Relaxed point defects in ZrLu2O5 (C2/c)

Each is one defect in a periodic cell, named by the atoms that it adds and removes. Nearby atoms may have rearranged, and its site needn't be the most stable one. Unless it was free, the lattice is the bulk crystal's, which may come from another functional.

One O vacancy (Lu24O59Zr12), relaxed in HSE06:
95
Lattice="-3.1204 8.2104 -6.8721 -3.1204 -8.2104 -6.8721 -11.4396 0 0.5253" pbc="T T T"
O -16.03 0.801 -12.233
O -6.888 -1.031 -11.966
Lu -11.012 -0.006 -11.829
O -12.599 1.701 -11.695
Lu -14.191 -0.013 -11.55
O -9.172 0.815 -11.161
O -14.894 -1.93 -10.88
O -6.553 -3.675 -10.552
O -6.566 1.803 -10.562
O -12.276 -0.945 -10.282
Zr -7.537 -0.01 -10.18
Zr -13.263 -2.748 -9.886
Zr -13.248 2.729 -9.912
O -8.514 -1.817 -9.803
O -8.512 3.659 -9.809
O -14.226 0.917 -9.533
O -5.891 -0.836 -9.215
O -5.901 4.652 -9.205
O -11.608 -3.583 -8.943
O -11.612 1.899 -8.936
Lu -4.061 -5.506 -8.546
Lu -6.579 -2.754 -8.529
Lu -4.065 0.002 -8.527
Lu -6.599 2.731 -8.538
Lu -4.057 5.465 -8.529
O -8.178 -4.455 -8.393
O -8.187 1.018 -8.398
Lu -12.301 -5.489 -8.271
Lu -9.771 -2.755 -8.258
Lu -12.316 -0.013 -8.257
Lu -9.776 2.725 -8.259
Lu -12.313 5.459 -8.274
O -13.914 -1.713 -8.121
O -13.9 3.757 -8.128
O -4.726 -3.578 -7.851
O -4.758 1.92 -7.86
O -10.47 -6.305 -7.586
O -10.477 -0.84 -7.584
O -10.48 4.64 -7.58
O -7.854 -7.296 -6.982
O -7.85 -1.812 -6.993
O -7.862 3.657 -6.988
Zr -3.139 -2.703 -6.848
O -13.584 0.926 -6.718
O -13.576 6.394 -6.731
Zr -8.829 -5.487 -6.607
Zr -8.838 -0.01 -6.613
Zr -8.842 5.463 -6.601
O -4.062 -6.392 -6.506
O -4.129 -0.92 -6.504
O -4.096 4.544 -6.499
Zr -14.56 2.738 -6.35
O -9.791 -3.673 -6.229
O -9.82 1.798 -6.237
O -9.816 7.272 -6.231
O -7.182 -4.658 -5.646
O -7.203 0.819 -5.637
O -7.195 6.289 -5.641
O -12.935 -1.887 -5.38
O -12.919 3.555 -5.371
O -3.747 -3.769 -5.11
O -3.778 1.71 -5.092
Lu -5.342 -5.479 -4.962
Lu -7.902 -2.747 -4.97
Lu -7.896 2.737 -4.96
Lu -5.358 5.474 -4.955
Lu -5.374 0.002 -4.943
O -9.497 -1.038 -4.836
O -9.487 4.442 -4.82
Lu -13.592 -5.49 -4.696
Lu -11.109 -2.76 -4.723
Lu -13.619 0.029 -4.684
Lu -11.076 2.742 -4.696
Lu -13.615 5.476 -4.701
O -6.06 -1.924 -4.282
O -6.059 3.557 -4.278
O -11.779 -4.665 -3.993
O -11.783 0.834 -4.003
O -3.446 -0.934 -3.687
O -9.15 -3.682 -3.42
O -9.155 1.792 -3.42
Zr -4.423 -2.741 -3.304
Zr -4.423 2.732 -3.304
Zr -10.138 -0.016 -3.056
O -5.404 0.923 -2.924
O -11.122 -1.823 -2.688
O -11.109 3.647 -2.663
O -2.786 1.893 -2.337
O -8.498 -0.832 -2.074
Lu -3.48 -0.021 -1.655
O -5.072 -1.723 -1.525
Lu -6.662 -0.017 -1.383
O -10.781 1.016 -1.261
O -1.632 -0.825 -0.98
Zr -11.425 -0.005 0.516
